Relaxed surfaces of NaNi4O8 (C2/m)

Miller indices refer to the conventional cell with roughly a = 12.9 Å, b = 2.8 Å, c = 9.0 Å, beta = 131.6°. A slab's termination, or an adsorbate's site, needn't be the most stable one. Unless it was free, the lattice is the bulk crystal's, which may come from another functional.

A (20-3) slab (4 Na, 16 Ni and 32 O atoms, net moment 6 μB), relaxed in r2SCAN with the first 21 atoms held:
52
Lattice="2.8322 0 0 -1.4161 14.9476 0 0 0 25.7848" pbc="T T F"
Ni 1.416 11.489 10.738
Ni 1.416 6.322 10.766
Na 0 0 11.123
Ni 0 3.458 11.507
O 1.416 4.657 11.545
Ni 0 8.625 11.48
O 1.416 2.221 11.74
O 0 6.807 11.941
O 1.416 8.992 12.587
O 1.416 11.709 12.553
O 0 13.895 13.198
O 0 3.532 13.4
O 0 1.097 13.595
Ni 1.416 2.296 13.632
Ni 0 12.076 13.66
Na 1.416 5.754 14.017
Ni 1.416 9.212 14.402
O 0 10.411 14.439
Ni 1.416 14.379 14.374
O 0 7.975 14.634
O 1.416 12.561 14.836
O 1.416 6.703 7.45
O 0 2.165 7.558
O 1.416 4.36 7.754
Ni 0 5.546 7.827
O 1.416 13.533 7.94
Ni 0 0.391 8.061
Na 0 8.31 8.458
Ni 0 12.466 8.48
Ni 1.416 2.741 8.647
O 1.416 11.298 8.839
O 1.416 0.897 9.24
O 0 6.078 9.618
O 0 3.331 9.68
O 1.416 8.138 10.309
O 0 12.724 10.473
O 0 10.298 10.73
O 1.416 2.347 15.51
O 0 14.612 15.517
O 0 4.56 16.034
O 1.416 6.655 16.169
Ni 0 7.804 16.459
O 1.416 9.035 16.475
Ni 0 2.797 16.621
Na 0 12.169 16.682
Ni 1.416 5.148 17.128
Ni 0 14.937 17.349
O 0 1.175 17.465
O 1.416 3.397 17.738
O 1.416 13.768 17.659
O 0 5.848 18.221
O 0 7.204 18.252

A (100) slab (6 Na, 24 Ni and 48 O atoms, net moment 6 μB), relaxed in r2SCAN with the first 32 atoms held:
78
Lattice="5.6644 0 0 0 8.9854 0 0 0 29.2634" pbc="T T F"
O 1.416 7.378 11.801
O 4.248 7.378 11.801
Na 1.416 4.707 12.224
Na 4.248 4.707 12.224
O 1.416 2.036 12.648
O 4.248 2.036 12.648
O 0 8.866 13.541
O 2.832 8.866 13.541
Ni 1.416 7.702 13.611
Ni 4.248 7.702 13.611
Ni 0 1.691 13.796
Ni 2.832 1.691 13.796
O 0 6.441 13.776
O 2.832 6.441 13.776
O 0 3.539 14.212
O 2.832 3.539 14.212
O 1.416 1.597 15.051
O 4.248 1.597 15.051
Ni 1.416 3.445 15.467
Ni 4.248 3.445 15.467
O 1.416 7.68 15.487
O 4.248 7.68 15.487
O 1.416 5.255 15.722
O 4.248 5.255 15.722
Ni 0 6.419 15.652
Ni 2.832 6.419 15.652
O 0 3.1 16.616
O 2.832 3.1 16.616
Na 0 0.429 17.039
Na 2.832 0.429 17.039
O 0 6.743 17.462
O 2.832 6.743 17.462
O 0 6.447 7.798
O 2.832 6.394 7.795
Na 0 0.099 8.07
O 1.417 4.311 8.394
O 4.247 4.311 8.394
Ni 0 3.231 8.809
Ni 2.832 3.212 8.788
O 1.407 1.976 8.943
O 4.257 1.976 8.943
Ni 1.42 6.078 8.906
Ni 4.244 6.078 8.906
O 1.415 7.859 9.438
O 4.249 7.859 9.438
O 0 5.906 10.184
O 2.832 5.915 10.183
Ni 2.832 7.757 10.646
O 0 0.621 10.721
Ni 0 7.731 10.669
Ni 1.417 1.802 10.819
Ni 4.247 1.802 10.819
O 0 3.055 10.784
O 2.832 3.056 10.774
O 2.832 0.621 10.898
Ni 2.833 3.334 18.444
Ni 5.663 3.334 18.444
O 4.248 4.515 18.365
O 1.416 2.081 18.479
O 4.248 2.079 18.489
O 1.416 4.515 18.542
Ni 1.416 6.391 18.594
Ni 4.248 6.365 18.617
O 1.416 8.215 19.079
O 4.248 8.206 19.081
O 0.001 6.262 19.826
O 2.831 6.262 19.826
O 0.009 3.16 20.321
O 2.824 3.16 20.321
Ni 2.836 8.043 20.358
Ni 5.66 8.043 20.358
Ni 1.416 1.905 20.454
Ni 4.248 1.924 20.475
O 2.833 0.825 20.87
O 5.663 0.825 20.87
Na 1.416 5.037 21.193
O 1.416 7.674 21.465
O 4.248 7.727 21.468

A (10-1) slab (6 Na, 24 Ni and 48 O atoms, net moment 6 μB), relaxed in r2SCAN with the first 32 atoms held:
78
Lattice="5.6644 0 0 0 9.6385 0 0 0 28.2847" pbc="T T F"
O 1.416 8.138 11.506
O 4.248 8.138 11.506
Na 1.416 4.619 11.898
Na 4.248 4.619 11.898
O 1.416 1.101 12.29
O 4.248 1.101 12.29
O 0 6.553 13.154
O 2.832 6.553 13.154
Ni 1.416 7.803 13.304
Ni 4.248 7.803 13.304
Ni 0 1.119 13.456
Ni 2.832 1.119 13.456
O 0 2.992 13.562
O 2.832 2.992 13.562
O 0 8.935 13.699
O 2.832 8.935 13.699
O 1.416 4.924 14.585
O 4.248 4.924 14.585
O 1.416 1.228 14.723
O 4.248 1.228 14.723
Ni 1.416 3.101 14.829
Ni 4.248 3.101 14.829
Ni 0 6.056 14.981
Ni 2.832 6.056 14.981
O 1.416 7.305 15.131
O 4.248 7.305 15.131
O 0 3.119 15.995
O 2.832 3.119 15.995
Na 0 9.239 16.386
Na 2.832 9.239 16.386
O 0 5.72 16.778
O 2.832 5.72 16.778
O 0 6.184 7.776
O 2.832 6.173 7.778
Na 5.664 9.614 7.871
O 1.395 1.999 8.653
O 4.269 2 8.654
Ni 0 3.242 8.828
Ni 2.832 3.223 8.806
Ni 1.417 6.163 8.932
Ni 4.246 6.163 8.932
O 1.423 4.356 9.074
O 4.24 4.356 9.074
O 1.398 8.023 9.097
O 4.266 8.022 9.097
O 0 0.325 10.133
O 2.832 0.339 10.098
O 0 6.247 10.219
O 2.832 6.269 10.211
Ni 2.832 8.132 10.331
Ni 0 8.101 10.357
Ni 1.418 1.469 10.496
Ni 4.246 1.47 10.495
O 0 2.688 10.727
O 2.832 2.684 10.712
O 1.416 1.531 17.558
O 4.249 1.535 17.573
Ni 2.835 2.75 17.789
Ni 5.662 2.75 17.789
Ni 1.416 5.758 17.928
Ni 4.248 5.726 17.954
O 1.417 7.611 18.065
O 4.248 7.589 18.074
O 1.416 3.894 18.152
O 4.248 3.881 18.187
O 0.018 5.835 19.187
O 2.814 5.836 19.188
O 2.84 9.502 19.21
O 5.657 9.502 19.21
Ni 2.834 7.695 19.352
Ni 5.663 7.695 19.353
Ni 1.416 0.978 19.457
Ni 4.249 0.996 19.478
O 0.021 2.22 19.631
O 2.812 2.22 19.631
Na 1.417 4.244 20.414
O 1.417 7.674 20.509
O 4.249 7.685 20.507

A (001) slab (4 Na, 16 Ni and 32 O atoms, net moment 4 μB), relaxed in r2SCAN with the first 18 atoms held:
52
Lattice="5.6644 0 0 -1.4161 6.4407 0 0 0 28.2532" pbc="T T F"
O 1.416 5.977 11.799
O 4.248 5.977 11.799
O 0 3.878 12.411
O 2.832 3.878 12.411
Ni 1.416 2.79 12.916
Ni 4.248 2.79 12.916
O 0 1.79 13.68
O 2.832 1.79 13.68
Na 0 5.969 14.127
Na 2.832 5.969 14.127
O 1.416 3.707 14.573
O 4.248 3.707 14.573
Ni 0 2.706 15.337
Ni 2.832 2.706 15.337
O 1.416 1.619 15.842
O 4.248 1.619 15.842
O 1.416 5.96 16.454
O 4.248 5.96 16.454
O -0.02 3.992 7.784
O 2.851 4.007 7.795
Na 4.26 5.889 7.931
Ni 4.247 3.144 8.622
Ni 1.417 3.212 8.624
O 0.015 2.041 9.06
O 2.815 2.066 9.07
O 4.25 0.005 9.768
O -0.001 6.439 9.77
O 4.249 4.297 10.063
O 1.414 4.163 10.183
Ni 2.832 0.968 10.54
Ni 0 0.965 10.558
Ni 0.004 5.029 10.974
Ni 2.828 5.03 10.973
O 4.246 1.866 11.319
O 1.419 1.781 11.384
O 0.002 3.631 16.934
O 2.83 3.715 16.869
Ni 1.42 0.467 17.281
Ni 4.244 0.467 17.28
Ni 1.416 4.529 17.713
Ni 4.249 4.532 17.695
O 2.834 1.333 18.07
O -0.001 1.199 18.19
O -0.002 5.492 18.486
O 2.833 5.498 18.483
O 1.433 3.431 19.184
O 4.233 3.455 19.193
Ni 2.832 2.284 19.629
Ni 0.002 2.352 19.632
Na 4.237 6.048 20.323
O 1.398 1.49 20.458
O 4.268 1.504 20.469
